Relaxed structures from a DFT study of Al on Si's site at the 30° Shockley partial in Si (Fd-3m)

They can include metastable forms and reference structures, such as a clean host or a free molecule. Learned potentials proposed many of the starting structures, and made any amorphous part.

The defect in the dipole's cell (AlSi575, charge -1), relaxed in r2SCAN:
576
Lattice="20.5541 -18.8822 0.9265 19.5229 18.8822 -0.7957 0 0 15.3992" pbc="T T T"
Si 11.992 9.027 -0.313
Si 27.567 9.822 -0.269
Si 25.382 6.671 -0.177
Si 25.361 9.019 -0.187
Si 14.232 9.81 -0.2
Si 14.257 12.178 -0.179
Si 16.551 3.531 -0.083
Si 23.229 3.528 -0.071
Si 16.5 5.887 -0.149
Si 23.173 5.881 -0.124
Si 18.725 6.667 -0.122
Si 18.706 9.023 -0.138
Si 20.93 9.806 -0.135
Si 20.938 12.163 -0.107
Si 23.158 12.95 -0.134
Si 16.499 12.953 -0.116
Si 23.193 15.306 -0.069
Si 21.02 2.74 -0.044
Si 16.558 15.313 -0.045
Si 18.801 16.106 -0.019
Si 12.379 -0.413 0.14
Si 18.916 -0.398 0.083
Si 14.551 0.387 0.068
Si 21.121 0.385 0.063
Si 12.422 -2.78 0.265
Si 25.763 -2.742 0.259
Si 28.087 -6.665 0.411
Si 10.288 -6.037 0.432
Si 10.284 -3.729 0.434
Si 30.331 -5.867 0.533
Si 30.331 -3.494 0.476
Si 8.048 -6.729 0.552
Si 5.877 -2.773 0.668
Si 32.594 -2.728 0.831
Si 5.952 -0.392 0.846
Si 3.788 0.41 0.937
Si 39.551 -0.408 1.062
Si 37.36 0.396 1.111
Si 4.064 2.764 1.16
Si 6.332 3.53 1.243
Si 32.804 -0.379 1.267
Si 6.376 5.894 1.32
Si 33.108 3.603 1.424
Si 33.129 5.942 1.473
Si 8.625 6.646 1.522
Si 30.898 2.866 1.637
Si 28.699 6.712 1.6
Si 28.687 9.051 1.626
Si 10.88 9.826 1.592
Si 9.186 -0.626 1.714
Si 10.949 2.693 1.681
Si 13.136 5.877 1.683
Si 26.497 5.908 1.744
Si 15.356 9.029 1.739
Si 24.252 9.801 1.748
Si 13.173 3.514 1.763
Si 26.542 3.561 1.794
Si 19.842 5.88 1.812
Si 15.367 6.667 1.76
Si 22.059 6.664 1.801
Si 22.037 9.016 1.787
Si 17.589 9.809 1.784
Si 24.253 12.149 1.772
Si 17.606 12.169 1.812
Si 19.836 12.953 1.827
Si 17.68 2.743 1.865
Si 24.348 2.745 1.857
Si 19.897 3.525 1.869
Si 19.887 15.311 1.898
Si 22.113 16.108 1.88
Si 15.596 -0.402 2.042
Si 22.259 -0.399 1.99
Si 28.801 -0.375 1.971
Si 11.245 0.366 2.036
Si 17.801 0.39 2.005
Si 24.458 0.388 1.953
Si 17.963 -16.117 2.089
Si 20.188 -15.32 2.074
Si 20.239 -12.962 2.147
Si 20.179 -3.536 2.116
Si 15.726 -2.756 2.128
Si 22.396 -2.753 2.123
Si 15.818 -12.161 2.199
Si 22.468 -12.178 2.166
Si 15.82 -9.811 2.226
Si 22.486 -9.818 2.197
Si 18.036 -9.027 2.191
Si 24.719 -9.039 2.247
Si 18.015 -6.674 2.18
Si 24.709 -6.677 2.227
Si 13.57 -5.908 2.241
Si 20.232 -5.89 2.172
Si 13.527 -3.555 2.191
Si 26.902 -3.525 2.228
Si 11.386 -9.067 2.344
Si 26.941 -5.889 2.308
Si 9.17 -2.885 2.325
Si 29.126 -2.704 2.313
Si 30.873 0.608 2.26
Si 29.2 -9.855 2.408
Si 11.375 -6.73 2.368
Si 31.455 -6.68 2.482
Si 6.942 -5.957 2.496
Si 6.961 -3.618 2.543
Si 33.7 -5.908 2.666
Si 33.744 -3.542 2.737
Si 7.257 0.365 2.695
Si 36.012 -2.775 2.815
Si 2.718 -0.405 2.855
Si 0.528 0.399 2.906
Si 36.285 -0.418 3.028
Si 34.116 0.379 3.113
Si 7.477 2.706 3.15
Si 34.195 2.761 3.299
Si 32.025 6.713 3.418
Si 9.748 3.432 3.538
Si 29.789 3.712 3.533
Si 9.753 5.823 3.481
Si 29.784 6.021 3.537
Si 11.995 9.021 3.543
Si 11.99 6.642 3.584
Si 27.58 9.81 3.579
Si 14.317 2.733 3.729
Si 27.648 2.768 3.715
Si 16.494 5.882 3.702
Si 23.18 5.883 3.725
Si 18.72 6.665 3.728
Si 25.388 6.684 3.674
Si 18.705 9.023 3.711
Si 25.364 9.031 3.665
Si 14.232 9.812 3.654
Si 20.929 9.808 3.714
Si 14.253 12.181 3.678
Si 20.944 12.165 3.74
Si 16.496 12.954 3.741
Si 23.166 12.953 3.713
Si 21.024 2.742 3.805
Si 16.542 3.524 3.768
Si 23.233 3.529 3.778
Si 16.548 15.314 3.815
Si 23.215 15.311 3.776
Si 18.788 16.106 3.836
Si 18.949 -0.396 3.925
Si 25.519 -0.396 3.923
Si 14.436 0.384 3.948
Si 21.15 0.388 3.909
Si 27.695 0.398 3.868
Si 21.276 -16.115 3.991
Si 16.879 -15.317 4.037
Si 23.518 -15.32 4.019
Si 19.056 -2.75 4.031
Si 12.224 -0.431 4.046
Si 16.915 -12.96 4.105
Si 23.575 -12.961 4.094
Si 19.135 -12.173 4.081
Si 19.145 -9.816 4.113
Si 21.368 -9.032 4.119
Si 21.351 -6.676 4.106
Si 16.902 -5.893 4.105
Si 23.577 -5.896 4.136
Si 16.849 -3.541 4.054
Si 23.526 -3.539 4.073
Si 12.415 -2.777 4.122
Si 25.746 -2.744 4.116
Si 25.818 -12.186 4.162
Si 12.507 -9.838 4.24
Si 25.844 -9.818 4.186
Si 14.711 -9.031 4.161
Si 14.692 -6.682 4.154
Si 28.085 -9.039 4.305
Si 28.093 -6.659 4.259
Si 10.244 -5.916 4.29
Si 10.225 -3.556 4.298
Si 30.339 -3.451 4.3
Si 8.045 -6.726 4.403
Si 30.333 -5.842 4.359
Si 5.919 -2.792 4.51
Si 6.134 -0.43 4.633
Si 32.627 -2.736 4.659
Si 3.928 0.393 4.739
Si 30.931 0.61 4.716
Si 39.494 -0.407 4.949
Si 32.986 -0.403 5.018
Si 37.302 0.395 5.01
Si 4.084 2.757 4.999
Si 6.347 3.521 5.076
Si 33.132 3.61 5.247
Si 6.386 5.889 5.161
Si 33.138 5.947 5.318
Si 30.93 2.865 5.364
Si 8.632 6.647 5.366
Si 10.876 9.842 5.436
Si 10.922 2.679 5.546
Si 13.129 5.863 5.538
Si 28.694 6.724 5.5
Si 28.685 9.059 5.5
Si 13.159 3.496 5.619
Si 26.541 3.549 5.64
Si 26.496 5.902 5.593
Si 15.361 6.659 5.611
Si 22.059 6.665 5.647
Si 15.356 9.022 5.588
Si 22.035 9.018 5.635
Si 17.59 9.804 5.633
Si 24.248 9.806 5.598
Si 24.247 12.152 5.627
Si 28.987 -0.353 5.708
Si 17.682 2.745 5.711
Si 24.343 2.746 5.713
Si 19.897 3.528 5.717
Si 19.842 5.882 5.659
Si 17.612 12.164 5.659
Si 19.841 12.952 5.674
Si 19.896 15.31 5.74
Si 22.124 16.109 5.72
Si 15.626 -0.403 5.848
Si 17.819 0.392 5.827
Si 24.441 0.391 5.844
Si 17.954 -16.117 5.947
Si 20.182 -15.318 5.93
Si 22.244 -0.4 5.862
Si 20.235 -12.96 6
Si 15.824 -12.156 6.045
Si 22.465 -12.172 6.019
Si 22.488 -9.812 6.048
Si 18.038 -9.026 6.042
Si 18.014 -6.673 6.034
Si 20.231 -5.89 6.025
Si 13.533 -3.558 6.04
Si 20.176 -3.535 5.969
Si 15.73 -2.756 5.971
Si 22.392 -2.753 5.978
Si 11.089 0.347 5.987
Si 15.822 -9.808 6.077
Si 24.722 -9.03 6.099
Si 24.717 -6.666 6.077
Si 13.575 -5.91 6.083
Si 26.92 -3.506 6.076
Si 11.386 -9.069 6.169
Si 11.378 -6.733 6.169
Si 26.952 -5.875 6.155
Si 29.158 -2.686 6.153
Si 29.202 -9.852 6.256
Si 31.445 -6.655 6.327
Si 9.143 -2.874 6.304
Si 6.935 -5.959 6.351
Si 6.943 -3.622 6.422
Si 33.692 -5.898 6.522
Si 33.73 -3.529 6.604
Si 2.784 -0.404 6.65
Si 7.091 0.394 6.649
Si 35.995 -2.766 6.674
Si 0.593 0.4 6.711
Si 36.162 -0.401 6.922
Si 9.141 -0.622 6.961
Si 33.956 0.418 7.027
Si 7.448 2.724 7.021
Si 34.16 2.782 7.158
Si 9.746 5.829 7.334
Si 32.029 6.715 7.266
Si 9.732 3.441 7.394
Si 29.848 3.552 7.367
Si 29.827 5.91 7.378
Si 11.986 6.646 7.431
Si 11.994 9.024 7.384
Si 27.566 9.826 7.431
Si 25.377 6.681 7.518
Si 25.358 9.027 7.51
Si 14.233 9.809 7.5
Si 14.259 12.177 7.521
Si 27.859 0.421 7.641
Si 14.331 2.734 7.577
Si 27.659 2.769 7.557
Si 16.55 3.531 7.618
Si 23.225 3.53 7.63
Si 16.499 5.887 7.552
Si 23.17 5.884 7.574
Si 18.725 6.667 7.579
Si 18.706 9.024 7.563
Si 20.93 9.807 7.566
Si 20.938 12.164 7.594
Si 16.502 12.953 7.583
Si 23.157 12.952 7.567
Si 23.193 15.308 7.632
Si 25.64 -0.388 7.741
Si 21.016 2.741 7.654
Si 16.561 15.312 7.655
Si 18.804 16.107 7.678
Si 21.291 -16.114 7.834
Si 12.378 -0.413 7.841
Si 18.906 -0.398 7.781
Si 14.549 0.387 7.77
Si 21.108 0.386 7.762
Si 16.862 -15.318 7.892
Si 23.53 -15.321 7.858
Si 23.582 -12.962 7.938
Si 19.131 -12.173 7.933
Si 16.841 -3.538 7.906
Si 23.537 -3.53 7.921
Si 19.049 -2.751 7.883
Si 16.909 -12.96 7.958
Si 25.824 -12.19 8.006
Si 19.147 -9.815 7.963
Si 25.847 -9.82 8.033
Si 14.707 -9.034 8.012
Si 21.371 -9.03 7.97
Si 14.683 -6.684 8.007
Si 21.358 -6.672 7.955
Si 16.893 -5.892 7.957
Si 23.584 -5.888 7.986
Si 12.422 -2.78 7.965
Si 25.763 -2.739 7.965
Si 12.493 -9.821 8.09
Si 28.091 -6.654 8.112
Si 10.288 -6.036 8.132
Si 10.284 -3.728 8.134
Si 28.085 -9.036 8.153
Si 30.326 -5.83 8.214
Si 30.327 -3.436 8.168
Si 8.047 -6.726 8.252
Si 5.878 -2.773 8.369
Si 32.603 -2.713 8.53
Si 5.952 -0.392 8.546
Si 3.788 0.41 8.637
Si 39.565 -0.407 8.755
Si 37.379 0.397 8.802
Si 4.064 2.765 8.86
Si 6.332 3.531 8.942
Si 32.835 -0.369 8.964
Si 6.377 5.896 9.019
Si 33.116 3.609 9.125
Si 33.135 5.947 9.173
Si 8.626 6.649 9.22
Si 30.906 2.881 9.333
Si 28.699 6.719 9.303
Si 28.687 9.056 9.326
Si 10.879 9.836 9.28
Si 9.185 -0.625 9.416
Si 10.949 2.693 9.381
Si 13.136 5.878 9.383
Si 26.498 5.91 9.427
Si 15.356 9.03 9.439
Si 24.253 9.801 9.449
Si 13.173 3.514 9.464
Si 26.543 3.564 9.481
Si 19.842 5.88 9.512
Si 15.367 6.668 9.461
Si 22.06 6.664 9.501
Si 22.037 9.017 9.487
Si 17.589 9.81 9.484
Si 24.253 12.149 9.473
Si 17.605 12.17 9.513
Si 19.835 12.954 9.528
Si 28.832 -0.355 9.646
Si 24.465 0.388 9.643
Si 17.68 2.743 9.565
Si 24.35 2.745 9.552
Si 19.897 3.526 9.57
Si 19.887 15.312 9.598
Si 22.112 16.108 9.581
Si 15.596 -0.401 9.743
Si 22.263 -0.398 9.673
Si 11.245 0.366 9.737
Si 17.801 0.39 9.707
Si 17.967 -16.115 9.788
Si 20.191 -15.318 9.773
Si 20.241 -12.96 9.847
Si 20.183 -3.533 9.816
Si 15.726 -2.755 9.829
Si 22.401 -2.75 9.826
Si 15.822 -12.156 9.899
Si 22.47 -12.175 9.866
Si 15.823 -9.808 9.926
Si 22.489 -9.815 9.897
Si 18.038 -9.025 9.89
Si 24.721 -9.035 9.947
Si 18.018 -6.672 9.879
Si 24.714 -6.671 9.928
Si 13.571 -5.907 9.941
Si 20.234 -5.888 9.871
Si 13.528 -3.554 9.891
Si 26.911 -3.514 9.934
Si 30.909 0.625 9.934
Si 11.387 -9.066 10.044
Si 26.945 -5.88 10.01
Si 9.169 -2.885 10.026
Si 29.133 -2.684 10.028
Si 29.201 -9.851 10.106
Si 11.375 -6.728 10.068
Si 31.453 -6.667 10.167
Si 6.942 -5.957 10.197
Si 6.961 -3.618 10.244
Si 33.7 -5.903 10.362
Si 33.744 -3.537 10.44
Si 7.256 0.366 10.395
Si 36.014 -2.773 10.512
Si 2.717 -0.405 10.556
Si 0.527 0.399 10.606
Si 36.315 -0.419 10.715
Si 34.159 0.383 10.802
Si 7.477 2.706 10.85
Si 34.2 2.763 11.001
Si 32.027 6.716 11.118
Si 9.747 3.433 11.237
Si 29.789 3.712 11.231
Si 9.752 5.825 11.179
Si 29.787 6.019 11.236
Si 11.993 9.028 11.237
Si 11.988 6.648 11.281
Si 27.582 9.808 11.281
Si 14.318 2.734 11.43
Si 27.641 2.781 11.394
Si 16.494 5.883 11.402
Si 23.183 5.881 11.423
Si 18.721 6.665 11.429
Si 25.393 6.675 11.37
Si 18.705 9.023 11.411
Si 25.367 9.024 11.363
Si 14.23 9.815 11.352
Si 20.93 9.808 11.415
Si 14.25 12.185 11.377
Si 20.944 12.165 11.441
Si 16.493 12.956 11.44
Si 23.166 12.952 11.414
Si 27.694 0.436 11.521
Si 21.029 2.742 11.503
Si 16.543 3.525 11.469
Si 23.237 3.527 11.477
Si 16.546 15.316 11.515
Si 23.215 15.31 11.477
Si 18.786 16.107 11.537
Si 18.958 -0.395 11.622
Si 25.534 -0.382 11.601
Si 21.162 0.388 11.603
Si 21.275 -16.115 11.691
Si 16.882 -15.313 11.736
Si 23.517 -15.321 11.718
Si 19.059 -2.749 11.73
Si 12.226 -0.43 11.747
Si 14.438 0.384 11.65
Si 16.919 -12.957 11.805
Si 23.575 -12.961 11.794
Si 19.137 -12.17 11.781
Si 19.147 -9.813 11.812
Si 21.37 -9.03 11.818
Si 21.354 -6.673 11.805
Si 16.904 -5.892 11.805
Si 23.58 -5.892 11.837
Si 16.851 -3.539 11.753
Si 23.541 -3.533 11.774
Si 12.415 -2.776 11.822
Si 25.762 -2.732 11.825
Si 25.818 -12.186 11.861
Si 12.509 -9.836 11.939
Si 25.845 -9.818 11.885
Si 14.713 -9.029 11.861
Si 14.694 -6.68 11.854
Si 28.085 -9.036 12.003
Si 28.096 -6.655 11.961
Si 10.244 -5.917 11.99
Si 30.34 -5.84 12.048
Si 10.225 -3.556 11.998
Si 30.342 -3.456 12.02
Si 8.045 -6.728 12.104
Si 5.918 -2.792 12.211
Si 6.132 -0.43 12.334
Si 32.63 -2.723 12.358
Si 3.925 0.392 12.442
Si 30.985 0.612 12.359
Si 33.025 -0.391 12.691
Si 39.492 -0.406 12.652
Si 37.299 0.395 12.713
Si 4.083 2.756 12.7
Si 6.346 3.52 12.776
Si 33.132 3.621 12.946
Si 6.385 5.889 12.86
Si 30.945 2.851 13.048
Si 33.145 5.954 13.018
Si 8.631 6.647 13.065
Si 10.876 9.842 13.134
Si 10.922 2.679 13.246
Si 13.127 5.867 13.236
Si 28.697 6.715 13.201
Si 28.687 9.053 13.201
Si 13.158 3.499 13.318
Si 26.547 3.542 13.34
Si 26.499 5.894 13.293
Si 15.361 6.66 13.311
Si 22.062 6.663 13.346
Si 15.354 9.024 13.287
Si 22.037 9.015 13.335
Si 17.588 9.805 13.333
Si 24.252 9.798 13.297
Si 24.248 12.146 13.327
Al 29.016 -0.369 13.426
Si 17.685 2.744 13.411
Si 24.349 2.743 13.412
Si 19.901 3.526 13.416
Si 19.845 5.881 13.359
Si 17.609 12.165 13.358
Si 19.839 12.952 13.374
Si 19.894 15.31 13.44
Si 22.122 16.108 13.421
Si 15.632 -0.402 13.547
Si 17.828 0.392 13.526
Si 24.457 0.389 13.536
Si 17.952 -16.117 13.647
Si 20.179 -15.32 13.63
Si 22.257 -0.398 13.558
Si 20.233 -12.963 13.7
Si 15.829 -12.15 13.744
Si 22.462 -12.176 13.719
Si 22.484 -9.818 13.747
Si 18.04 -9.022 13.742
Si 18.017 -6.67 13.733
Si 20.233 -5.888 13.724
Si 13.534 -3.558 13.74
Si 20.181 -3.534 13.668
Si 15.732 -2.756 13.67
Si 22.397 -2.751 13.676
Si 11.089 0.347 13.687
Si 15.826 -9.803 13.776
Si 24.716 -9.04 13.798
Si 24.711 -6.68 13.775
Si 13.576 -5.91 13.783
Si 26.937 -3.525 13.783
Si 11.387 -9.071 13.869
Si 11.379 -6.734 13.869
Si 26.939 -5.886 13.855
Si 29.179 -2.756 13.902
Si 29.201 -9.852 13.955
Si 31.443 -6.658 14.024
Si 9.143 -2.875 14.004
Si 6.936 -5.96 14.051
Si 6.943 -3.623 14.122
Si 33.689 -5.896 14.222
Si 33.728 -3.526 14.3
Si 7.091 0.394 14.349
Si 35.991 -2.765 14.375
Si 2.778 -0.405 14.353
Si 0.586 0.398 14.417
Si 36.15 -0.399 14.627
Si 9.141 -0.623 14.659
Si 33.941 0.419 14.727
Si 7.448 2.724 14.72
Si 34.155 2.782 14.855
Si 9.745 5.829 15.033
Si 32.025 6.711 14.965
Si 9.732 3.441 15.093
Si 29.844 3.524 15.058
Si 29.829 5.888 15.078
Si 11.984 6.648 15.131
Si 14.331 2.735 15.275
Si 27.644 2.764 15.276
Si 27.815 0.427 15.387
Si 21.288 -16.116 15.534
Si 25.624 -0.387 15.46
Si 16.858 -15.32 15.592
Si 23.528 -15.324 15.559
Si 23.58 -12.965 15.638
Si 19.129 -12.175 15.633
Si 16.842 -3.538 15.605
Si 23.538 -3.533 15.619
Si 19.05 -2.751 15.581
Si 16.907 -12.961 15.657
Si 25.822 -12.195 15.706
Si 19.145 -9.817 15.663
Si 25.844 -9.826 15.733
Si 14.706 -9.036 15.711
Si 21.369 -9.032 15.669
Si 14.683 -6.685 15.706
Si 21.356 -6.674 15.655
Si 16.893 -5.892 15.656
Si 23.582 -5.892 15.684
Si 12.492 -9.824 15.79
Si 28.082 -9.044 15.854
